Relaxed structures from a DFT study of an O vacancy near the interface of HfO2/SiO2 on Si(110)

They can include metastable forms and reference structures, such as a clean host or a free molecule. Learned potentials proposed many of the starting structures, and made any amorphous part.

A periodic cell (H4Hf34O129Si122, charge +1, net moment 1 μB), relaxed in r2SCAN:
289
Lattice="10.8885 0 0 0 11.549 0 -0.6497 0.8591 35.8661" pbc="T T T"
Si 2.411 5.847 0.165
Si 6.717 7.967 0.247
Si 6.766 3.951 0.32
Si 8.025 5.992 0.252
Si 1.193 7.903 0.315
Si 2.551 9.861 0.251
Si 7.917 10.025 0.326
Si 6.51 0.363 0.513
Si 8.108 2.042 0.507
Si 2.593 2.127 0.457
Si 1.116 3.934 0.524
Si 1.235 0.221 0.552
Si 3.939 5.955 2.071
Si 5.317 7.9 2.175
Si 3.901 9.794 2.218
Si 5.367 4.061 2.253
Si 9.344 5.97 2.253
Si 10.733 7.905 2.275
Si 9.338 9.841 2.258
Si 5.194 0.199 2.392
Si 10.769 0.163 2.44
Si 9.442 2.092 2.408
Si 3.945 2.173 2.36
Si 10.704 4.047 2.432
Si 2.603 5.978 4.104
Si 6.653 0.177 4.235
Si 6.674 4.064 4.21
Si 8.022 5.987 4.197
Si 1.202 7.882 4.201
Si 6.63 7.883 4.153
Si 2.579 9.786 4.192
Si 8.006 9.798 4.202
Si 1.258 0.178 4.291
Si 7.997 2.111 4.252
Si 2.555 2.15 4.253
Si 1.218 4.08 4.294
Si 5.294 0.191 6.144
Si 3.949 2.128 6.143
Si 5.301 4.055 6.12
Si 3.929 5.97 6.084
Si 9.375 5.98 6.131
Si 5.295 7.882 6.091
Si 10.757 7.885 6.146
Si 3.95 9.804 6.122
Si 9.374 9.802 6.136
Si 10.738 0.184 6.151
Si 9.383 2.121 6.172
Si 10.738 4.06 6.212
Si 6.656 4.044 8.048
Si 8.007 5.977 8.041
Si 6.626 7.881 8.026
Si 1.244 11.733 8.023
Si 6.649 0.196 8.063
Si 2.591 2.122 8.063
Si 8.017 2.122 8.101
Si 1.227 4.043 8.135
Si 2.597 5.956 8.059
Si 1.247 7.895 8.06
Si 2.604 9.814 8.065
Si 7.991 9.8 8.058
Si 9.431 5.992 9.912
Si -0.175 11.719 9.862
Si 3.914 2.128 10.012
Si 9.425 2.115 10.011
Si 5.329 4.02 9.993
Si 3.936 5.923 10.024
Si -0.118 7.911 9.97
Si 5.269 7.876 9.956
Si 3.933 9.819 10.035
Si 9.369 9.806 9.97
Si 5.293 11.745 9.985
Si -0.145 4.066 10.069
Si 1.138 11.72 11.747
Si 2.381 2.158 11.834
Si 6.883 4.013 11.791
Si 8.115 5.989 11.815
Si 6.721 7.868 11.792
Si 1.263 7.862 11.883
Si 8.056 9.81 11.941
Si 6.702 11.763 11.863
Si 8.141 2.053 11.987
Si 2.561 5.932 11.978
Si 2.543 9.838 11.976
Si 1.049 4.061 12.129
Si 5.391 4.088 13.499
Si 5.183 0.431 13.612
Si 3.852 2.325 13.57
Si 5.392 7.997 13.687
Si -0.114 11.694 13.699
Si 4.085 5.997 13.784
Si 9.312 5.98 13.828
Si -0.046 7.768 13.799
Si 9.511 9.669 13.843
Si 4.116 9.924 13.758
Si 9.254 1.89 14.125
Si 10.49 3.982 14.178
O 1.253 11.822 14.68
H 5.87 0.719 14.876
H 8.325 6.2 14.925
O 6.354 8.296 14.994
O 3.299 2.762 15.106
O 5.659 3.936 15.176
O 0.866 7.782 15.213
O 3.524 5.463 15.285
O 8.766 9.319 15.291
O 8.263 1.456 15.412
O 3.866 9.745 15.396
O 0.328 4.226 15.688
Si 4.129 4.013 15.794
Si 7.288 9.204 15.933
O 6.847 10.759 16.128
Si 1.237 11.511 16.248
O 0.423 10.124 16.42
Si 7.614 0.564 16.617
Si 0.948 8.602 16.59
Si 3.451 9.934 16.918
O 0.446 1.122 16.997
O 2.669 11.36 16.977
Si -0.021 4.505 17.226
O 2.443 8.684 17.22
O 4.074 3.875 17.393
O 9.541 5.431 17.411
O 7.223 8.468 17.369
O 6.523 1.396 17.517
O -0.008 7.987 17.718
O 8.773 11.639 17.661
O 1.224 5.181 18.049
O 10.458 3.184 18.07
O 4.537 9.966 18.126
Si 0.438 1.882 18.39
Si 8.716 5.752 18.736
O 7.118 5.862 18.666
O 1.934 2.226 18.974
Si 6.491 1.785 19.092
Hf 3.554 3.522 19.224
O 9.042 7.31 19.241
Hf 6.872 7.925 19.179
O 7.239 3.176 19.332
Si -0.336 7.984 19.277
Hf 9.101 11.105 19.503
O -0.132 1.007 19.657
O 4.963 2.047 19.711
Si 1.399 5.536 19.651
O 4.797 7.948 19.691
Si 4.237 9.525 19.676
O 3.02 5.479 19.891
O 7.701 9.608 19.9
O 7.239 0.618 19.984
O 0.724 6.986 20.001
O 10.403 9.429 20
O 9.021 4.93 20.107
O 2.737 9.827 20.158
O 0.659 4.387 20.511
Hf 7.017 4.567 20.711
O 5.219 10.172 20.784
O 6.614 6.634 21.024
Hf 1.568 1.471 21.109
O 2.984 2.967 21.119
Hf 4.457 6.72 21.479
O 9.019 11.291 21.54
Hf 6.9 10.789 21.647
O 3.144 12.059 21.838
Hf 10.122 4.627 21.932
Hf 4.532 2.141 22.037
O 6.276 3.191 22.034
O 3.08 8.001 22.039
O 0.707 11.23 22.013
O 9.533 7.438 22.089
Hf 9.965 9.432 22.241
Hf 2.471 10.035 22.165
O 8.088 5.021 22.521
O 7.785 9.196 22.591
O 5.649 12.062 22.635
O 9.399 2.862 22.659
O 0.975 2.213 22.833
O 3.411 5.58 22.782
Hf 7.725 7.113 22.825
O 0.509 5.545 23.019
O 0.929 8.792 22.953
O 5.602 7.465 23.103
Hf 10.097 0.895 23.252
Hf 1.743 6.995 23.488
O 3.712 2.927 23.741
Hf 7.531 2.95 23.739
O 3.769 10.042 23.778
O 8.187 1.002 23.883
O 9.762 10.503 23.897
O 5.965 4.727 24.438
Hf 3.998 4.879 24.565
O 6.283 10.15 24.606
Hf 4.962 11.705 24.593
O 8.327 6.753 24.747
Hf 4.877 8.527 24.655
O 6.003 1.932 24.776
Hf 1.883 2.321 24.778
O 3.336 7.126 24.811
O 0.165 1.168 25.017
O 3.122 0.796 25.266
O 2.063 4.308 25.292
O 0.686 6.837 25.36
Hf 8.265 10.542 25.427
O 7.947 3.542 25.614
Hf 7.141 5.469 26.024
O 5.854 7.105 26.005
O 9.721 9.235 26.012
Hf 9.795 7.356 26.131
O 8.853 12.044 26.488
O 4.514 9.267 26.621
O 5.297 11.833 26.638
Hf 6.43 2.356 26.738
O 3.879 5.444 26.664
Hf 1.729 5.698 26.847
O 1.583 2.061 26.897
O 7.359 9.806 27.062
Hf -0.119 12.078 27.061
O 4.388 2.585 27.179
O 8.57 6.158 27.329
Hf 3.248 0.811 27.43
O 6.221 4.292 27.392
O 1.73 10.857 27.387
Hf 4.463 7.361 27.491
O 0.13 4.665 27.576
O 2.454 7.573 27.614
O -0.1 7.399 27.97
Hf 5.744 10.222 27.957
Hf 1.112 9.059 28.273
Hf 4.39 4.19 28.433
O 6.792 1.705 28.532
O -0.445 1.762 28.494
O 2.449 4.562 28.488
O 10.361 10.452 28.46
Hf 1.022 3.048 28.733
Hf 9.756 5.675 28.993
O 4.899 6.068 29.042
O 5.374 8.515 28.958
O 4.299 11.457 29.016
O 2.628 1.839 29.265
O 7.992 11.31 29.592
O 8.242 4.626 29.735
Si 9.451 10.633 29.805
Si 7.293 1.181 29.965
O 0.183 4.362 30.136
O 1.713 8.978 30.081
O 4.681 3.303 30.308
O 9.102 9.164 30.273
Hf 4.099 1.153 30.614
O 8.34 2.194 30.63
O 9.741 6.765 30.635
Hf 5.345 7.208 30.67
O 6.025 0.917 30.921
O -0.536 11.46 30.851
Si 8.164 3.744 31.083
O 7.211 7.497 31.09
Si 8.765 7.906 31.208
O 3.975 8.407 31.363
Si 2.38 8.477 31.494
O 0.406 2.3 31.574
Si 0.047 3.889 31.705
Si 5.18 4.037 31.723
O 4.802 5.583 31.724
O 6.778 3.9 31.886
O 1.799 7.014 31.874
Si -0.247 0.886 32.095
O 9.386 4.083 32.115
O 3.282 11.744 32.105
O 1.11 4.636 32.658
O 9.029 8.377 32.73
O 1.974 9.485 32.676
O 4.413 3.06 32.792
O 9.273 1.123 32.912
Si 2.262 11.01 33.13
O 0.846 11.773 33.061
Si 1.291 6.184 33.161
O -0.182 6.622 33.624
Si 9.595 7.693 34.064
Si 4.356 3.031 34.433
O 2.278 6.407 34.446
Si 8.974 1.15 34.495
O 2.737 10.95 34.686
O 8.422 6.901 34.843
O 8.155 2.491 34.91
O 2.812 3.049 34.906
O 5.125 4.387 34.911
H 5.158 8.803 34.926
O 8.199 11.324 34.887
O 5.042 1.667 34.985
O -0.609 8.834 34.983
O -0.484 1.255 35.2
H -0.48 4.624 35.25

A periodic cell (H4Hf34O129Si122, charge +2), relaxed in r2SCAN:
289
Lattice="10.8885 0 0 0 11.549 0 -0.6497 0.8591 35.8661" pbc="T T T"
Si 2.41 5.851 0.167
Si 8.022 5.995 0.237
Si 6.714 7.968 0.242
Si 6.766 3.95 0.301
Si 1.194 7.906 0.318
Si 2.548 9.863 0.26
Si 7.92 10.023 0.314
Si 6.512 0.358 0.502
Si 8.107 2.042 0.502
Si 2.589 2.125 0.455
Si 1.117 3.936 0.517
Si 1.232 0.221 0.551
Si 3.943 5.953 2.067
Si 5.369 4.057 2.237
Si 9.344 5.966 2.24
Si 5.32 7.897 2.173
Si 3.907 9.791 2.217
Si 9.338 9.838 2.249
Si 10.731 7.902 2.272
Si 5.199 0.196 2.384
Si 10.763 0.161 2.434
Si 9.44 2.091 2.404
Si 3.947 2.169 2.352
Si 10.703 4.045 2.425
Si 2.606 5.971 4.099
Si 6.657 0.172 4.229
Si 2.558 2.144 4.246
Si 7.999 2.106 4.249
Si 6.676 4.058 4.197
Si 8.026 5.98 4.189
Si 1.205 7.876 4.196
Si 6.635 7.877 4.151
Si 2.582 9.78 4.188
Si 8.008 9.792 4.196
Si 1.261 0.172 4.281
Si 1.222 4.074 4.286
Si 5.298 0.181 6.138
Si 10.742 0.174 6.143
Si 3.954 2.12 6.135
Si 5.305 4.046 6.108
Si 3.934 5.962 6.078
Si 9.381 5.971 6.125
Si 5.3 7.873 6.09
Si 10.762 7.876 6.141
Si 3.955 9.795 6.118
Si 9.38 9.792 6.128
Si 9.389 2.112 6.167
Si 10.744 4.051 6.206
Si 6.663 4.033 8.033
Si 8.015 5.965 8.037
Si 6.633 7.868 8.026
Si 1.253 11.719 8.011
Si 2.597 2.109 8.056
Si 8.023 2.11 8.095
Si 1.236 4.031 8.128
Si 2.604 5.945 8.054
Si 1.255 7.883 8.056
Si 2.612 9.801 8.063
Si 7.998 9.787 8.053
Si 6.656 11.731 8.056
Si -0.166 11.701 9.849
Si 9.44 5.98 9.911
Si 3.925 2.111 10.001
Si 9.436 2.099 10.003
Si 5.335 4.006 9.974
Si 3.943 5.91 10.02
Si -0.106 7.896 9.968
Si 5.28 7.86 9.961
Si 3.943 9.801 10.035
Si 9.379 9.788 9.964
Si 5.304 11.727 9.981
Si -0.138 4.051 10.061
Si 1.151 11.699 11.729
Si 2.395 2.135 11.825
Si 6.896 3.997 11.762
Si 8.124 5.972 11.818
Si 6.728 7.854 11.805
Si 1.267 7.845 11.89
Si 8.075 9.788 11.94
Si 6.723 11.741 11.854
Si 8.151 2.039 11.979
Si 2.567 5.915 11.976
Si 2.555 9.818 11.98
Si 1.063 4.037 12.116
Si 5.409 4.069 13.467
Si 5.209 0.408 13.604
Si 3.875 2.299 13.552
Si 5.394 7.976 13.702
Si -0.11 11.676 13.673
Si 9.322 5.944 13.834
Si 4.098 5.974 13.774
Si -0.04 7.732 13.81
Si 4.126 9.912 13.769
Si 9.521 9.644 13.851
Si 9.259 1.865 14.117
Si 10.519 3.952 14.167
O 1.266 11.832 14.652
H 5.892 0.7 14.873
H 8.345 6.155 14.944
O 6.335 8.254 15.039
O 3.338 2.731 15.101
O 5.704 3.914 15.144
O 0.871 7.705 15.235
O 3.559 5.436 15.287
O 8.749 9.317 15.299
O 8.269 1.409 15.408
O 3.866 9.771 15.416
O 0.4 4.2 15.672
Si 4.181 3.985 15.761
Si 7.281 9.174 15.948
O 6.816 10.718 16.179
Si 1.219 11.484 16.206
O 0.434 10.081 16.339
Si 7.59 0.542 16.607
Si 0.962 8.575 16.577
Si 3.438 9.948 16.934
O 0.348 1.049 16.952
O 2.624 11.36 16.994
Si 0.107 4.48 17.212
O 2.448 8.68 17.233
O 4.141 3.828 17.365
O 7.247 8.415 17.396
O 6.521 1.41 17.508
O 9.734 5.479 17.47
O -0.002 8.025 17.74
O 8.735 11.611 17.676
O 10.505 3.179 18.049
O 1.414 5.071 18.042
O 4.512 9.999 18.159
Si 0.353 1.797 18.341
Si 8.899 5.715 18.803
O 7.291 5.763 18.771
O 1.878 2.062 18.922
Si 6.471 1.772 19.087
Hf 3.414 3.387 19.088
Hf 6.915 7.853 19.185
O 9.139 7.27 19.337
Si -0.258 7.998 19.308
O 7.293 3.101 19.413
Hf 9.018 11.063 19.506
O -0.226 0.983 19.64
Si 1.567 5.555 19.627
O 4.937 2.119 19.659
O 4.853 7.995 19.742
Si 4.239 9.562 19.71
O 3.199 5.428 19.865
O 0.878 7.005 19.947
O 7.66 9.536 19.945
O 7.15 0.55 19.97
O 10.41 9.435 20.037
O 9.23 4.823 20.135
O 2.732 9.872 20.197
O 0.836 4.397 20.468
Hf 7.268 4.538 20.759
O 5.164 10.224 20.857
O 2.95 2.94 21.044
Hf 1.49 1.461 21.066
O 6.516 6.441 21.054
O 8.953 11.305 21.547
Hf 4.428 6.794 21.555
Hf 6.846 10.799 21.712
Hf 10.345 4.305 21.938
O 3.051 0.588 21.985
O 6.107 3.4 22.017
O 0.662 11.304 22.025
Hf 4.443 2.211 22.088
O 9.537 7.515 22.137
O 3.07 8.064 22.077
Hf 2.439 10.089 22.203
Hf 9.93 9.469 22.258
O 0.641 2.479 22.545
O 9.054 2.706 22.474
O 8.267 5.019 22.525
O 5.626 0.613 22.635
O 7.759 9.2 22.624
O 3.375 5.602 22.764
Hf 7.76 7.085 22.836
O 0.476 5.523 22.994
O 0.909 8.841 22.967
O 5.616 7.524 23.097
Hf 9.946 0.938 23.204
Hf 1.67 7.017 23.492
O 3.582 3.008 23.74
Hf 7.386 2.962 23.738
O 3.728 10.077 23.815
O 9.742 10.56 23.906
O 8.077 0.965 23.981
O 5.919 4.784 24.426
Hf 3.948 4.964 24.597
O 6.243 10.191 24.564
Hf 4.911 11.733 24.595
O 8.296 6.764 24.75
Hf 4.865 8.56 24.671
O 5.86 2.016 24.764
O 3.311 7.144 24.772
O 0.136 1.302 24.914
Hf 1.852 2.383 24.867
O 3.088 0.847 25.289
O 2.016 4.374 25.332
O 0.659 6.865 25.338
Hf 8.233 10.592 25.403
O 7.884 3.552 25.582
Hf 7.109 5.492 26.029
O 5.818 7.127 26.003
O 9.682 9.252 25.987
Hf 9.767 7.383 26.125
O 8.861 12.067 26.488
O 4.512 9.307 26.626
O 5.29 11.873 26.628
Hf 6.366 2.381 26.742
O 3.834 5.501 26.687
O 1.559 2.102 26.903
Hf 1.672 5.755 26.905
O 7.328 9.839 27.026
Hf -0.134 12.112 27.042
O 4.343 2.621 27.199
O 8.536 6.191 27.327
O 6.18 4.321 27.387
O 1.712 10.892 27.384
Hf 3.232 0.834 27.461
Hf 4.451 7.406 27.515
O 0.092 4.671 27.595
O 2.447 7.633 27.617
O -0.076 7.383 27.933
Hf 5.75 10.259 27.978
Hf 1.086 9.094 28.276
O 10.333 10.483 28.432
O 6.774 1.746 28.524
O -0.459 1.775 28.483
Hf 4.356 4.233 28.453
O 2.411 4.588 28.508
Hf 0.986 3.073 28.786
Hf 9.712 5.689 29.002
O 5.387 8.549 28.963
O 4.292 11.494 29.018
O 4.876 6.104 29.057
O 2.599 1.853 29.274
O 7.951 11.329 29.555
O 8.208 4.641 29.746
Si 9.418 10.659 29.779
Si 7.272 1.207 29.955
O 0.15 4.406 30.146
O 1.675 8.998 30.081
O 9.074 9.187 30.239
O 4.658 3.336 30.307
Hf 4.083 1.186 30.641
O 8.328 2.21 30.619
O 9.717 6.802 30.614
Hf 5.33 7.23 30.697
O 10.315 11.489 30.821
O 6.009 0.942 30.914
Si 8.142 3.753 31.095
O 7.196 7.53 31.105
Si 8.75 7.945 31.206
O 3.947 8.434 31.339
O 0.383 2.324 31.519
Si 2.351 8.489 31.493
Si 0.025 3.912 31.715
Si 5.161 4.052 31.737
O 4.794 5.601 31.739
O 6.757 3.901 31.895
O 1.788 7.019 31.862
Si -0.264 0.907 32.07
O 9.365 4.097 32.122
O 3.284 11.738 32.102
O 1.101 4.644 32.658
O 9.042 8.419 32.717
O 1.948 9.495 32.674
O 4.39 3.049 32.777
O 9.269 1.147 32.9
O 0.846 11.801 33.013
Si 2.248 11.019 33.129
Si 1.28 6.197 33.16
O -0.2 6.634 33.596
Si 9.592 7.715 34.055
Si 4.349 3.021 34.43
O 2.268 6.423 34.437
Si 8.979 1.15 34.491
O 2.716 10.964 34.679
O 8.408 6.925 34.816
O 8.169 2.493 34.909
O 2.806 3.042 34.898
O 5.128 4.378 34.885
H 5.152 8.804 34.922
O 8.199 11.324 34.869
O 5.042 1.657 34.969
O -0.6 8.842 34.976
O -0.47 1.234 35.178
H -0.476 4.631 35.239

A periodic cell (H4Hf34O129Si122), relaxed in r2SCAN:
289
Lattice="10.8885 0 0 0 11.549 0 -0.6497 0.8591 35.8661" pbc="T T T"
Si 2.401 5.853 0.16
Si 2.544 9.867 0.24
Si 6.758 3.962 0.335
Si 8.02 6 0.263
Si 1.181 7.911 0.309
Si 6.711 7.975 0.252
Si 7.905 10.036 0.331
Si 6.497 0.376 0.516
Si 2.586 2.137 0.46
Si 8.101 2.051 0.51
Si 1.106 3.942 0.527
Si 1.23 0.229 0.55
Si 3.926 5.964 2.073
Si 5.306 7.909 2.177
Si 3.887 9.802 2.217
Si 5.356 4.07 2.264
Si 9.336 5.979 2.263
Si 10.726 7.915 2.276
Si 9.329 9.852 2.263
Si 5.183 0.207 2.396
Si 10.765 0.171 2.443
Si 9.435 2.099 2.411
Si 3.933 2.182 2.367
Si 10.696 4.056 2.438
Si 2.593 5.987 4.109
Si 6.641 0.186 4.241
Si 6.662 4.073 4.221
Si 8.012 5.997 4.205
Si 1.191 7.893 4.205
Si 6.618 7.893 4.157
Si 2.57 9.796 4.195
Si 7.996 9.808 4.208
Si 1.248 0.187 4.298
Si 7.988 2.12 4.255
Si 2.546 2.159 4.262
Si 1.208 4.09 4.301
Si 5.29 4.065 6.132
Si 3.916 5.98 6.092
Si 9.363 5.99 6.139
Si 5.284 7.892 6.096
Si 3.938 9.815 6.127
Si 9.362 9.812 6.143
Si 5.283 0.201 6.151
Si 10.727 0.194 6.158
Si 3.937 2.138 6.155
Si 9.371 2.131 6.177
Si 10.727 4.07 6.219
Si 10.746 7.896 6.151
Si 1.231 0.195 8.031
Si 7.995 5.987 8.049
Si 6.614 7.892 8.031
Si 6.636 0.207 8.074
Si 2.579 2.133 8.077
Si 8.006 2.133 8.108
Si 1.214 4.053 8.144
Si 6.643 4.054 8.062
Si 2.584 5.966 8.069
Si 1.233 7.906 8.066
Si 2.591 9.825 8.071
Si 7.98 9.811 8.067
Si 9.418 6 9.919
Si 10.702 11.732 9.872
Si 3.899 2.141 10.03
Si 9.409 2.127 10.021
Si 5.317 4.03 10.009
Si 3.923 5.933 10.036
Si -0.132 7.922 9.977
Si 5.256 7.887 9.958
Si 3.92 9.831 10.041
Si 9.354 9.819 9.982
Si 5.279 11.758 9.997
Si -0.157 4.076 10.079
Si 6.862 4.024 11.815
Si 8.1 5.998 11.821
Si 6.709 7.878 11.789
Si 1.126 11.735 11.756
Si 2.369 2.174 11.857
Si 1.253 7.872 11.884
Si 6.68 11.777 11.881
Si 8.125 2.065 11.998
Si 2.551 5.942 11.992
Si 2.53 9.849 11.981
Si 8.039 9.824 11.951
Si 1.031 4.075 12.141
Si 5.374 4.099 13.535
Si 5.155 0.446 13.631
Si 3.829 2.345 13.608
Si 5.385 8.003 13.685
Si -0.124 11.712 13.709
Si 4.071 6.008 13.807
Si 9.296 5.998 13.832
Si -0.058 7.782 13.797
Si 9.503 9.684 13.848
Si 4.106 9.927 13.764
Si 9.241 1.904 14.136
Si 10.471 4 14.193
O 1.248 11.847 14.675
H 5.845 0.739 14.89
H 8.305 6.223 14.923
O 6.365 8.302 14.971
O 3.286 2.786 15.14
O 5.638 3.954 15.206
O 0.856 7.801 15.201
O 3.51 5.48 15.303
O 8.769 9.314 15.29
O 8.245 1.472 15.407
O 3.853 9.707 15.389
O 0.305 4.25 15.689
Si 4.113 4.035 15.852
Si 7.285 9.211 15.931
O 6.845 10.77 16.077
Si 1.243 11.533 16.249
O 0.422 10.146 16.398
Si 7.608 0.56 16.615
Si 0.924 8.619 16.586
Si 3.44 9.92 16.915
O 2.685 11.358 16.948
O 0.472 1.148 17.001
Si -0.049 4.521 17.237
O 2.416 8.686 17.219
O 4.071 3.928 17.445
O 9.49 5.414 17.401
O 7.206 8.493 17.362
O 6.51 1.374 17.513
O 8.775 11.62 17.632
O -0.058 8.011 17.69
O 1.176 5.246 18.034
O 10.467 3.188 18.066
O 4.535 9.942 18.108
Si 0.482 1.908 18.405
O 7.072 5.898 18.602
Si 8.658 5.744 18.728
O 1.948 2.244 19.016
Si 6.481 1.772 19.091
O 9.01 7.309 19.219
Hf 6.857 7.922 19.178
O 7.202 3.184 19.291
Si 10.508 7.992 19.254
Hf 3.717 3.685 19.357
Hf 9.114 11.121 19.493
O -0.133 1.004 19.64
Si 1.348 5.564 19.642
O 4.968 1.986 19.736
O 4.779 7.923 19.667
Si 4.232 9.501 19.662
O 2.959 5.565 19.92
O 7.707 9.613 19.886
O 7.267 0.62 19.968
O 0.684 7.018 19.985
O 10.385 9.437 19.98
O 8.951 4.938 20.1
O 2.732 9.813 20.128
O 0.606 4.423 20.499
Hf 6.913 4.516 20.719
O 5.225 10.144 20.757
O 6.628 6.647 21.002
Hf 1.607 1.458 21.067
O 2.98 2.977 21.124
Hf 4.462 6.637 21.406
O 9.027 11.284 21.534
Hf 6.908 10.77 21.618
O 3.17 12.039 21.801
Hf 10.07 4.676 21.918
Hf 4.562 2.133 21.993
O 6.37 3.07 22.04
O 3.067 7.966 22.013
O 0.716 11.201 21.989
O 9.517 7.413 22.065
Hf 2.473 10 22.138
Hf 9.967 9.414 22.225
O 8.042 5.012 22.543
O 7.783 9.19 22.584
O 5.661 12.031 22.622
O 9.445 2.881 22.677
O 1.01 2.165 22.823
O 3.385 5.579 22.797
Hf 7.705 7.097 22.806
O 0.923 8.774 22.939
O 0.491 5.557 23.007
O 5.594 7.419 23.094
Hf 10.131 0.879 23.221
Hf 1.763 6.98 23.459
O 3.739 2.904 23.73
Hf 7.579 2.93 23.739
O 3.774 10.027 23.752
O 8.228 0.989 23.884
O 9.774 10.486 23.883
O 5.97 4.697 24.442
Hf 4.004 4.846 24.536
Hf 4.87 8.503 24.615
O 6.284 10.139 24.608
Hf 4.967 11.691 24.563
Hf 1.892 2.302 24.739
O 8.325 6.755 24.746
O 6.039 1.897 24.78
O 3.324 7.13 24.831
O 0.177 1.142 25.005
O 3.124 0.778 25.25
O 2.065 4.287 25.27
O 0.675 6.822 25.366
Hf 8.273 10.548 25.401
O 7.957 3.532 25.634
Hf 7.143 5.459 26.009
O 5.856 7.092 25.994
O 9.727 9.242 26.011
Hf 9.788 7.359 26.12
O 8.857 12.039 26.484
O 3.881 5.423 26.647
O 4.504 9.249 26.596
O 5.274 11.819 26.626
Hf 6.44 2.352 26.728
Hf 1.736 5.683 26.805
O 1.586 2.052 26.88
Hf -0.118 12.069 27.044
O 7.364 9.816 27.053
O 4.392 2.574 27.171
O 8.57 6.152 27.326
Hf 3.248 0.802 27.401
O 6.223 4.286 27.393
O 1.73 10.845 27.371
Hf 4.452 7.348 27.457
O 0.13 4.669 27.563
O 2.439 7.555 27.605
Hf 5.729 10.21 27.913
O -0.131 7.417 27.984
Hf 1.111 9.049 28.258
Hf 4.388 4.184 28.412
O 6.796 1.675 28.521
O -0.44 1.754 28.485
O 2.448 4.56 28.472
O -0.516 10.454 28.466
Hf 1.026 3.045 28.698
O 5.355 8.507 28.936
Hf 9.762 5.679 28.973
O 4.893 6.063 29.023
O 4.292 11.443 29.005
O 2.626 1.836 29.254
O 8.013 11.305 29.622
O 8.244 4.629 29.725
Si 9.474 10.635 29.812
Si 7.295 1.172 29.959
O 0.184 4.346 30.126
O 1.72 8.979 30.072
O 4.676 3.296 30.303
O 9.144 9.165 30.295
Hf 4.096 1.142 30.582
O 8.335 2.195 30.626
O 9.742 6.748 30.643
Hf 5.345 7.215 30.633
O 6.022 0.916 30.914
O -0.51 11.462 30.861
Si 8.163 3.747 31.069
O 7.211 7.51 31.06
Si 8.769 7.898 31.198
O 3.979 8.403 31.364
Si 2.384 8.484 31.482
O 0.412 2.302 31.609
Si 0.044 3.89 31.694
Si 5.179 4.044 31.705
O 4.807 5.59 31.704
O 6.778 3.903 31.878
O 1.792 7.027 31.879
Si -0.242 0.887 32.106
O 9.384 4.082 32.108
O 3.274 11.763 32.103
O 1.101 4.646 32.654
O 9.004 8.355 32.735
O 1.98 9.494 32.668
O 4.414 3.091 32.801
O 9.269 1.117 32.917
Si 2.263 11.018 33.123
O 0.84 11.772 33.089
Si 1.287 6.189 33.156
O -0.181 6.627 33.644
Si 9.584 7.689 34.066
Si 4.35 3.054 34.432
O 2.273 6.407 34.448
Si 8.962 1.159 34.494
O 2.742 10.949 34.684
O 8.138 2.498 34.91
O 2.806 3.066 34.913
O 5.113 4.406 34.932
O 8.422 6.895 34.862
H 5.153 8.808 34.931
O 8.188 11.334 34.896
O 5.033 1.687 34.992
O -0.628 8.839 34.986
O -0.504 1.274 35.215
H -0.494 4.625 35.258
